Relaxed point defects in Pd6Ag3Te (P21/m)

Each is one defect in a periodic cell, named by the atoms that it adds and removes. Nearby atoms may have rearranged, and its site needn't be the most stable one. Unless it was free, the lattice is the bulk crystal's, which may come from another functional.

One interstitial Se atom (Ag24Pd48SeTe8), relaxed in r2SCAN with the lattice free:
81
Lattice="8.8906 8.2172 0.0245 -0.5065 -8.2172 9.1899 16.7682 -16.4344 18.4288" pbc="T T T"
Pd 1.026 -1.017 1.489
Ag 7.282 3.034 2.73
Pd 0.097 -3.232 3.632
Pd 4.703 -1.017 3.718
Ag 6.43 1.044 4.527
Ag 10.823 3.06 4.665
Pd 8.113 -1.017 5.442
Pd 3.835 -3.307 5.484
Pd 5.598 -5.21 6.329
Pd 5.433 -1.017 6.328
Ag 9.919 1.044 6.438
Pd 7.248 -3.072 7.243
Pd 2.837 -5.169 7.483
Pd 11.693 -1.017 7.499
Te 4.76 -3.146 7.927
Te 13.635 1.019 7.934
Ag 8.876 -1.017 8.094
Ag 8.88 -5.096 8.271
Pd 1.73 -7.175 9.192
Pd 6.113 -5.179 9.175
Pd 10.62 -3.075 9.216
Pd 15.025 -1.017 9.215
Ag 7.844 -7.199 10.123
Ag 7.784 -3.119 10.054
Te 3.187 -9.234 10.474
Te 11.98 -5.075 10.525
Pd 5.005 -7.196 10.94
Pd 13.895 -3.054 10.965
Pd 9.509 -9.234 11.106
Pd 9.45 -5.124 11.092
Ag 6.838 -9.234 11.919
Ag 15.667 -5.067 11.944
Pd 11.212 -7.167 12.116
Pd 11.208 -3.033 12.141
Pd 8.564 -11.286 12.885
Pd 8.564 -7.181 12.885
Pd 13.036 -5.176 12.913
Pd 13.028 -9.234 13.08
Ag 5.924 -11.295 13.717
Ag 14.795 -7.186 13.763
Ag 10.289 -9.234 13.889
Ag 19.207 -5.094 13.88
Pd 12.094 -11.293 14.719
Pd 12.094 -7.175 14.719
Pd 16.557 -5.109 14.716
Pd 16.538 -9.234 14.817
Pd 13.982 -13.258 15.544
Ag 9.413 -11.295 15.628
Pd 13.91 -9.234 15.601
Ag 18.34 -7.082 15.725
Pd 15.698 -11.258 16.538
Pd 15.698 -7.21 16.538
Pd 11.221 -13.299 16.697
Te 13.129 -11.27 17.124
Te 22.035 -7.105 17.166
Pd 20.354 -9.234 17.385
Ag 17.264 -13.372 17.486
Ag 17.394 -9.234 17.529
Pd 14.497 -13.289 18.389
Pd 23.371 -9.234 18.366
Pd 10.08 -15.299 18.48
Pd 18.97 -11.386 18.504
Ag 16.168 -15.349 19.268
Ag 16.228 -11.269 19.337
Te 20.364 -13.393 19.74
Te 11.571 -17.451 19.934
Pd 13.399 -15.37 20.115
Pd 22.289 -11.315 20.14
Pd 17.834 -13.343 20.307
Ag 15.095 -17.451 21.077
Pd 19.596 -11.301 21.33
Pd 19.592 -15.435 21.355
Pd 16.865 -15.236 22.06
Pd 21.42 -13.292 22.128
Se 17.695 -17.451 22.271
Ag 14.289 -19.5 22.953
Pd 20.603 -15.161 23.913
Pd 24.942 -13.359 23.93
Ag 19.364 -17.451 24.054
Ag 17.834 -19.603 24.915
Pd 24.016 -15.396 25.672
